Relaxed structures from a DFT study of CH3CHCHCH2 adsorbed on Ru(0001)

They can include metastable forms and reference structures, such as a clean host or a free molecule. Learned potentials proposed many of the starting structures, and made any amorphous part.

A slab (C4H7Ru64), relaxed in rev-vdW-DF2 with the first 32 atoms held:
75
Lattice="10.8425 0 0 -5.4212 9.3898 0 0 0 22.5" pbc="T T F"
Ru 0 1.565 6
Ru 2.711 1.565 6
Ru 5.421 1.565 6
Ru 8.132 1.565 6
Ru -1.355 3.912 6
Ru 1.355 3.912 6
Ru 4.066 3.912 6
Ru 6.777 3.912 6
Ru -2.711 6.26 6
Ru 0 6.26 6
Ru 2.711 6.26 6
Ru 5.421 6.26 6
Ru -4.066 8.607 6
Ru -1.355 8.607 6
Ru 1.355 8.607 6
Ru 4.066 8.607 6
Ru 1.355 0.783 8.138
Ru 4.066 0.783 8.138
Ru 6.777 0.783 8.138
Ru 9.487 0.783 8.138
Ru 0 3.13 8.138
Ru 2.711 3.13 8.138
Ru 5.421 3.13 8.138
Ru 8.132 3.13 8.138
Ru -1.355 5.477 8.138
Ru 1.355 5.477 8.138
Ru 4.066 5.477 8.138
Ru 6.777 5.477 8.138
Ru -2.711 7.825 8.138
Ru 0 7.825 8.138
Ru 2.711 7.825 8.138
Ru 5.421 7.825 8.138
Ru 4.071 3.911 10.25
Ru 0.009 1.561 10.262
Ru 2.716 1.563 10.27
Ru 5.429 1.559 10.267
Ru 8.139 1.56 10.268
Ru -1.347 3.906 10.273
Ru 1.363 3.912 10.26
Ru 6.784 3.91 10.266
Ru -2.703 6.252 10.275
Ru -0.001 6.261 10.276
Ru 2.717 6.254 10.26
Ru 5.423 6.255 10.27
Ru -4.061 8.604 10.282
Ru -1.342 8.602 10.276
Ru 1.366 8.604 10.28
Ru 4.074 8.602 10.263
Ru 1.35 0.763 12.329
Ru 4.078 0.764 12.326
Ru 6.776 0.791 12.334
Ru 9.494 0.791 12.328
Ru -0.03 3.119 12.321
Ru 5.458 3.113 12.316
Ru 8.133 3.125 12.335
Ru -1.357 5.47 12.333
Ru 1.321 5.489 12.345
Ru 6.795 5.473 12.327
Ru -2.705 7.824 12.332
Ru -0.001 7.829 12.334
Ru 5.445 7.84 12.326
Ru 2.707 7.854 12.334
Ru 2.72 3.111 12.369
Ru 4.082 5.494 12.387
C 2.722 4.724 14.322
H 1.732 5.264 14.394
C 2.658 3.295 14.515
C 3.882 5.555 14.543
H 2.847 7.483 14.657
H 1.701 2.901 14.874
H 3.529 2.83 14.991
H 4.742 5.015 14.963
C 3.679 6.925 15.148
H 4.587 7.542 15.076
H 3.401 6.853 16.218

A slab (C4H7Ru64), relaxed in rev-vdW-DF2 with the first 32 atoms held:
75
Lattice="10.8425 0 0 -5.4212 9.3898 0 0 0 22.5" pbc="T T F"
Ru 0 1.565 6
Ru 2.711 1.565 6
Ru 5.421 1.565 6
Ru 8.132 1.565 6
Ru -1.355 3.912 6
Ru 1.355 3.912 6
Ru 4.066 3.912 6
Ru 6.777 3.912 6
Ru -2.711 6.26 6
Ru 0 6.26 6
Ru 2.711 6.26 6
Ru 5.421 6.26 6
Ru -4.066 8.607 6
Ru -1.355 8.607 6
Ru 1.355 8.607 6
Ru 4.066 8.607 6
Ru 1.355 0.783 8.138
Ru 4.066 0.783 8.138
Ru 6.777 0.783 8.138
Ru 9.487 0.783 8.138
Ru 0 3.13 8.138
Ru 2.711 3.13 8.138
Ru 5.421 3.13 8.138
Ru 8.132 3.13 8.138
Ru -1.355 5.477 8.138
Ru 1.355 5.477 8.138
Ru 4.066 5.477 8.138
Ru 6.777 5.477 8.138
Ru -2.711 7.825 8.138
Ru 0 7.825 8.138
Ru 2.711 7.825 8.138
Ru 5.421 7.825 8.138
Ru -4.064 8.6 10.244
Ru 0.016 1.562 10.265
Ru 2.715 1.562 10.259
Ru 5.431 1.563 10.272
Ru 8.138 1.561 10.272
Ru -1.347 3.91 10.277
Ru 1.363 3.909 10.263
Ru 4.07 3.909 10.275
Ru 6.782 3.908 10.272
Ru -2.701 6.266 10.267
Ru 0.007 6.257 10.266
Ru 2.717 6.256 10.268
Ru 5.426 6.254 10.275
Ru -1.35 8.602 10.261
Ru 1.363 8.6 10.277
Ru 4.068 8.6 10.272
Ru 4.102 0.801 12.315
Ru 6.779 0.776 12.335
Ru 9.46 0.795 12.32
Ru -0.007 3.148 12.326
Ru 2.725 3.142 12.328
Ru 5.417 3.124 12.333
Ru 8.14 3.12 12.326
Ru 6.774 5.442 12.328
Ru -1.331 5.462 12.324
Ru 1.356 5.474 12.336
Ru 4.063 5.471 12.334
Ru 0.018 7.824 12.328
Ru 2.711 7.824 12.335
Ru 5.39 7.806 12.346
Ru 1.355 0.788 12.369
Ru -2.706 7.803 12.391
H 5.867 8.058 14.446
C -3.993 8.598 14.36
C 1.368 0.641 14.52
C -2.823 7.779 14.56
H 6.992 5.861 14.757
H 0.421 1.045 14.894
H -1.956 8.335 14.944
H 2.251 1.113 14.965
H -2.095 5.796 15.08
C -2.996 6.42 15.197
H -3.206 6.513 16.28

A slab (C4H7Ru64), relaxed in rev-vdW-DF2 with the first 32 atoms held:
75
Lattice="10.8425 0 0 -5.4212 9.3898 0 0 0 22.5" pbc="T T F"
Ru 0 1.565 6
Ru 2.711 1.565 6
Ru 5.421 1.565 6
Ru 8.132 1.565 6
Ru -1.355 3.912 6
Ru 1.355 3.912 6
Ru 4.066 3.912 6
Ru 6.777 3.912 6
Ru -2.711 6.26 6
Ru 0 6.26 6
Ru 2.711 6.26 6
Ru 5.421 6.26 6
Ru -4.066 8.607 6
Ru -1.355 8.607 6
Ru 1.355 8.607 6
Ru 4.066 8.607 6
Ru 1.355 0.783 8.138
Ru 4.066 0.783 8.138
Ru 6.777 0.783 8.138
Ru 9.487 0.783 8.138
Ru 0 3.13 8.138
Ru 2.711 3.13 8.138
Ru 5.421 3.13 8.138
Ru 8.132 3.13 8.138
Ru -1.355 5.477 8.138
Ru 1.355 5.477 8.138
Ru 4.066 5.477 8.138
Ru 6.777 5.477 8.138
Ru -2.711 7.825 8.138
Ru 0 7.825 8.138
Ru 2.711 7.825 8.138
Ru 5.421 7.825 8.138
Ru 0.003 1.561 10.264
Ru 2.72 1.563 10.266
Ru 5.429 1.566 10.273
Ru 8.138 1.561 10.254
Ru -1.359 3.908 10.261
Ru 1.361 3.913 10.265
Ru 4.079 3.915 10.265
Ru 6.783 3.903 10.257
Ru -2.705 6.257 10.263
Ru 0.013 6.265 10.274
Ru 2.713 6.253 10.272
Ru 5.423 6.262 10.261
Ru -4.055 8.602 10.268
Ru -1.352 8.603 10.283
Ru 1.359 8.606 10.275
Ru 4.074 8.609 10.28
Ru 1.363 0.792 12.326
Ru 4.07 0.797 12.336
Ru 6.781 0.784 12.33
Ru 9.49 0.795 12.325
Ru 0.042 3.1 12.318
Ru 2.718 3.134 12.33
Ru 5.407 3.113 12.327
Ru 1.376 5.481 12.329
Ru 4.039 5.467 12.322
Ru -2.689 7.836 12.337
Ru 0.017 7.847 12.334
Ru 2.706 7.824 12.328
Ru 5.396 7.854 12.329
Ru 8.167 3.182 12.385
Ru -1.32 5.436 12.353
Ru 6.753 5.535 12.411
C -2.317 4.326 14.244
H -1.47 5.081 14.367
C 7.219 4.923 14.523
C 6.974 6.323 14.492
H -2.958 6.96 14.544
H 5.436 7.868 14.725
H 8.819 3.455 14.85
H 6.45 4.273 14.959
H 4.923 6.224 15.193
C 5.777 6.917 15.19
H 6.03 7.173 16.236

A slab (C4H7Ru64), relaxed in rev-vdW-DF2 with the first 32 atoms held:
75
Lattice="10.8425 0 0 -5.4212 9.3898 0 0 0 22.5" pbc="T T F"
Ru 0 1.565 6
Ru 2.711 1.565 6
Ru 5.421 1.565 6
Ru 8.132 1.565 6
Ru -1.355 3.912 6
Ru 1.355 3.912 6
Ru 4.066 3.912 6
Ru 6.777 3.912 6
Ru -2.711 6.26 6
Ru 0 6.26 6
Ru 2.711 6.26 6
Ru 5.421 6.26 6
Ru -4.066 8.607 6
Ru -1.355 8.607 6
Ru 1.355 8.607 6
Ru 4.066 8.607 6
Ru 1.355 0.783 8.138
Ru 4.066 0.783 8.138
Ru 6.777 0.783 8.138
Ru 9.487 0.783 8.138
Ru 0 3.13 8.138
Ru 2.711 3.13 8.138
Ru 5.421 3.13 8.138
Ru 8.132 3.13 8.138
Ru -1.355 5.477 8.138
Ru 1.355 5.477 8.138
Ru 4.066 5.477 8.138
Ru 6.777 5.477 8.138
Ru -2.711 7.825 8.138
Ru 0 7.825 8.138
Ru 2.711 7.825 8.138
Ru 5.421 7.825 8.138
Ru 1.365 8.606 10.248
Ru 0.008 1.557 10.28
Ru 2.723 1.561 10.257
Ru 5.429 1.561 10.264
Ru 8.139 1.561 10.276
Ru -1.349 3.903 10.27
Ru 1.362 3.908 10.276
Ru 4.073 3.908 10.259
Ru 6.779 3.91 10.276
Ru -2.711 6.252 10.27
Ru 0.009 6.264 10.273
Ru 2.715 6.259 10.264
Ru 5.427 6.259 10.265
Ru -4.061 8.601 10.273
Ru -1.338 8.604 10.257
Ru 4.076 8.6 10.276
Ru 1.339 0.796 12.327
Ru 6.8 0.794 12.321
Ru 9.49 0.774 12.335
Ru 0.003 3.123 12.331
Ru 2.694 3.149 12.32
Ru 8.13 3.123 12.334
Ru 5.439 3.153 12.323
Ru -1.356 5.424 12.314
Ru 1.365 5.476 12.325
Ru 4.065 5.484 12.33
Ru 6.766 5.463 12.33
Ru 2.709 7.821 12.328
Ru 5.404 7.819 12.333
Ru 4.075 0.828 12.431
Ru -2.698 7.8 12.357
Ru -0.048 7.794 12.375
C -1.19 7.939 14.235
H -2.308 7.716 14.344
C -0.895 9.35 14.502
C 3.535 0.976 14.582
H 2.497 0.614 14.682
H 5.528 0.194 14.884
H -0.682 7.191 14.86
H 3.119 3.07 15.007
H 4.837 2.623 15.14
C 3.809 2.265 15.316
H 3.675 2.122 16.404

A slab (C4H7Ru64), relaxed in rev-vdW-DF2 with the first 32 atoms held:
75
Lattice="10.8425 0 0 -5.4212 9.3898 0 0 0 22.5" pbc="T T F"
Ru 0 1.565 6
Ru 2.711 1.565 6
Ru 5.421 1.565 6
Ru 8.132 1.565 6
Ru -1.355 3.912 6
Ru 1.355 3.912 6
Ru 4.066 3.912 6
Ru 6.777 3.912 6
Ru -2.711 6.26 6
Ru 0 6.26 6
Ru 2.711 6.26 6
Ru 5.421 6.26 6
Ru -4.066 8.607 6
Ru -1.355 8.607 6
Ru 1.355 8.607 6
Ru 4.066 8.607 6
Ru 1.355 0.783 8.138
Ru 4.066 0.783 8.138
Ru 6.777 0.783 8.138
Ru 9.487 0.783 8.138
Ru 0 3.13 8.138
Ru 2.711 3.13 8.138
Ru 5.421 3.13 8.138
Ru 8.132 3.13 8.138
Ru -1.355 5.477 8.138
Ru 1.355 5.477 8.138
Ru 4.066 5.477 8.138
Ru 6.777 5.477 8.138
Ru -2.711 7.825 8.138
Ru 0 7.825 8.138
Ru 2.711 7.825 8.138
Ru 5.421 7.825 8.138
Ru 0.01 1.557 10.274
Ru 2.713 1.57 10.274
Ru 5.43 1.56 10.269
Ru 8.137 1.566 10.263
Ru -1.35 3.913 10.276
Ru 1.366 3.908 10.275
Ru 4.073 3.91 10.282
Ru 6.782 3.909 10.266
Ru -2.704 6.255 10.266
Ru 0.004 6.254 10.257
Ru 2.718 6.256 10.273
Ru 5.425 6.256 10.263
Ru -4.059 8.605 10.265
Ru -1.341 8.602 10.262
Ru 1.362 8.599 10.252
Ru 4.066 8.609 10.262
Ru 1.348 0.782 12.329
Ru 9.519 0.786 12.323
Ru 0.003 3.127 12.331
Ru 5.41 3.145 12.343
Ru 2.69 3.151 12.332
Ru 8.169 3.156 12.318
Ru -1.357 5.477 12.327
Ru 1.361 5.474 12.326
Ru 4.062 5.496 12.333
Ru 6.776 5.489 12.325
Ru -2.749 7.798 12.318
Ru 2.732 7.807 12.32
Ru 5.414 7.825 12.329
Ru 4.038 0.735 12.355
Ru 6.825 0.83 12.414
Ru -0.028 7.872 12.372
C -0.434 8.945 14.274
H 4.242 0.4 14.408
H 5.102 2.674 14.373
C 0.952 9.341 14.487
C 6.85 1.292 14.585
H 1.646 8.541 14.776
H 7.887 1.365 14.935
H -0.815 8.09 14.851
C 5.992 2.452 15.033
H 6.585 3.372 15.125
H 5.513 2.249 16.011
